Relaxed crystal structures

AgBi4S7 (Cm), relaxed in r2SCAN+rVV10:
{"group": "Cm", "cell": {"a": 13.027, "b": 3.975, "c": 11.762, "beta": 105.43}, "sites": [["Ag", "2a", 0, 0, 0], ["Bi", "2a", 0.0961, 0, 0.4267], ["Bi", "2a", 0.2437, 0, 0.8641], ["Bi", "2a", 0.4074, 0, 0.5913], ["Bi", "2a", 0.7652, 0, 0.1775], ["S", "2a", 0.06, 0, 0.6441], ["S", "2a", 0.1242, 0, 0.1955], ["S", "2a", 0.3762, 0, 0.075], ["S", "2a", 0.4396, 0, 0.3767], ["S", "2a", 0.6328, 0, 0.96], ["S", "2a", 0.7548, 0, 0.4769], ["S", "2a", 0.8687, 0, 0.8071]]}

La2BiS (R-3m), relaxed in r2SCAN+rVV10:
{"group": "R-3m", "cell": {"a": 4.419, "c": 21.647}, "sites": [["S", "3a", 0, 0, 0], ["Bi", "3b", 0, 0, 0.5], ["La", "6c", 0, 0, 0.2588]]}

Ba6AgS5 (P-3m1), relaxed in r2SCAN+rVV10:
{"group": "P-3m1", "cell": {"a": 4.528, "c": 22.67}, "sites": [["Ag", "1a", 0, 0, 0], ["Ba", "2d", "1/3", "2/3", 0.0956], ["S", "2d", "2/3", "1/3", 0.1747], ["Ba", "2c", 0, 0, 0.2576], ["S", "2d", "1/3", "2/3", 0.3373], ["Ba", "2d", "2/3", "1/3", 0.4191], ["S", "1b", 0, 0, 0.5]]}

Ba6AgS5 (P-3m1), relaxed in PBEsol:
{"group": "P-3m1", "cell": {"a": 4.479, "c": 22.509}, "sites": [["Ag", "1a", 0, 0, 0], ["Ba", "2d", "1/3", "2/3", 0.0964], ["S", "2d", "2/3", "1/3", 0.1747], ["Ba", "2c", 0, 0, 0.258], ["S", "2d", "1/3", "2/3", 0.3374], ["Ba", "2d", "2/3", "1/3", 0.4193], ["S", "1b", 0, 0, 0.5]]}

Ba6AgS5 (C2/m), relaxed in r2SCAN+rVV10:
{"group": "C2/m", "cell": {"a": 7.879, "b": 13.645, "c": 7.883, "beta": 109.53}, "sites": [["Ag", "2b", 0, 0.5, 0], ["S", "4g", 0, 0.1666, 0], ["S", "2c", 0, 0, 0.5], ["S", "4h", 0, 0.6641, 0.5], ["Ba", "4i", 0.2376, 0, 0.261], ["Ba", "8j", 0.2613, 0.3247, 0.2567]]}

Ra6AgS5 (P-3m1), relaxed in r2SCAN+rVV10:
{"group": "P-3m1", "cell": {"a": 4.654, "c": 23.508}, "sites": [["Ag", "1a", 0, 0, 0], ["Ra", "2d", "1/3", "2/3", 0.0949], ["S", "2d", "2/3", "1/3", 0.1764], ["Ra", "2c", 0, 0, 0.2575], ["S", "2d", "1/3", "2/3", 0.3382], ["Ra", "2d", "2/3", "1/3", 0.4191], ["S", "1b", 0, 0, 0.5]]}

Ba3AgS2 (Cmcm), relaxed in r2SCAN+rVV10:
{"group": "Cmcm", "cell": {"a": 4.513, "b": 39.278, "c": 4.56}, "sites": [["Ag", "4c", 0, 0.0216, 0.25], ["Ba", "4c", 0, 0.4517, 0.25], ["Ba", "4c", 0, 0.1296, 0.25], ["Ba", "4c", 0, 0.2901, 0.25], ["S", "4c", 0, 0.3717, 0.25], ["S", "4c", 0, 0.2089, 0.25]]}

Ac3AgS2 (Cmcm), relaxed in r2SCAN+rVV10:
{"group": "Cmcm", "cell": {"a": 4.297, "b": 37.852, "c": 4.35}, "sites": [["Ag", "4c", 0, 0.0249, 0.25], ["Ac", "4c", 0, 0.4492, 0.25], ["Ac", "4c", 0, 0.1275, 0.25], ["Ac", "4c", 0, 0.2895, 0.25], ["S", "4c", 0, 0.3684, 0.25], ["S", "4c", 0, 0.2085, 0.25]]}

Ac2AgS (Cmcm), relaxed in r2SCAN+rVV10:
{"group": "Cmcm", "cell": {"a": 4.302, "b": 25.528, "c": 4.394}, "sites": [["Ag", "4c", 0, 0.0373, 0.25], ["Ac", "4c", 0, 0.426, 0.25], ["Ac", "4c", 0, 0.1883, 0.25], ["S", "4c", 0, 0.3062, 0.25]]}

Ac3AgS2 (P4/nmm), relaxed in r2SCAN+rVV10:
{"group": "P4/nmm", "origin": 2, "cell": {"a": 4.256, "c": 20.21}, "sites": [["Ag", "2a", 0.75, 0.25, 0], ["Ac", "2c", 0.25, 0.25, 0.1247], ["S", "2c", 0.25, 0.25, 0.2768], ["Ac", "2c", 0.25, 0.25, 0.4246], ["S", "2c", 0.25, 0.25, 0.5775], ["Ac", "2c", 0.25, 0.25, 0.7299]]}

Ac6AgS5 (P4/mmm), relaxed in r2SCAN+rVV10:
{"group": "P4/mmm", "cell": {"a": 4.323, "c": 18.759}, "sites": [["Ag", "1a", 0, 0, 0], ["Ac", "1c", 0.5, 0.5, 0], ["Ac", "2g", 0, 0, 0.1759], ["S", "2h", 0.5, 0.5, 0.1745], ["S", "2g", 0, 0, 0.3381], ["Ac", "2h", 0.5, 0.5, 0.3373], ["Ac", "1b", 0, 0, 0.5], ["S", "1d", 0.5, 0.5, 0.5]]}

Ac5AgS4 (P4/mmm), relaxed in r2SCAN+rVV10:
{"group": "P4/mmm", "cell": {"a": 4.335, "c": 31.248}, "sites": [["Ac", "1a", 0, 0, 0], ["S", "1c", 0.5, 0.5, 0], ["Ag", "2g", 0, 0, 0.1041], ["Ac", "2h", 0.5, 0.5, 0.1047], ["Ac", "2g", 0, 0, 0.209], ["S", "2h", 0.5, 0.5, 0.208], ["S", "2g", 0, 0, 0.306], ["Ac", "2h", 0.5, 0.5, 0.3055], ["Ac", "2g", 0, 0, 0.4031], ["S", "2h", 0.5, 0.5, 0.4028], ["S", "1b", 0, 0, 0.5], ["Ac", "1d", 0.5, 0.5, 0.5]]}

Ac6AgS4 (I4/mmm), relaxed in r2SCAN+rVV10:
{"group": "I4/mmm", "cell": {"a": 4.255, "c": 37.273}, "sites": [["Ag", "2a", 0, 0, 0], ["Ac", "4e", 0, 0, 0.451], ["Ac", "4e", 0, 0, 0.1249], ["Ac", "4e", 0, 0, 0.2906], ["S", "4e", 0, 0, 0.3702], ["S", "4e", 0, 0, 0.2077]]}

Ra6AgS5 (Cmcm), relaxed in r2SCAN+rVV10:
{"group": "Cmcm", "cell": {"a": 4.658, "b": 79.888, "c": 4.668}, "sites": [["Ag", "4c", 0, 0.0104, 0.25], ["Ra", "4c", 0, 0.4759, 0.25], ["Ra", "4c", 0, 0.0651, 0.25], ["S", "4c", 0, 0.4351, 0.25], ["S", "4c", 0, 0.1055, 0.25], ["Ra", "4c", 0, 0.3938, 0.25], ["Ra", "4c", 0, 0.1472, 0.25], ["S", "4c", 0, 0.353, 0.25], ["S", "4c", 0, 0.1881, 0.25], ["Ra", "4c", 0, 0.3117, 0.25], ["Ra", "4c", 0, 0.2294, 0.25], ["S", "4c", 0, 0.2706, 0.25]]}

Ra6AgS5 (P21/m), relaxed in r2SCAN+rVV10:
{"group": "P2_1/m", "cell": {"a": 8.044, "b": 4.67, "c": 23.84, "beta": 97}, "sites": [["Ag", "2e", 0.9078, 0.25, -0.0037], ["Ra", "2e", 0.2721, 0.25, 0.1006], ["Ra", "2e", 0.2294, 0.25, 0.9047], ["S", "2e", 0.9655, 0.25, 0.1776], ["S", "2e", 0.5273, 0.25, 0.821], ["Ra", "2e", 0.6657, 0.25, 0.2597], ["Ra", "2e", 0.8372, 0.25, 0.7411], ["S", "2e", 0.3582, 0.25, 0.3388], ["S", "2e", 0.1391, 0.25, 0.6602], ["Ra", "2e", 0.0555, 0.25, 0.42], ["Ra", "2e", 0.4458, 0.25, 0.5806], ["S", "2e", 0.7491, 0.25, 0.4997]]}
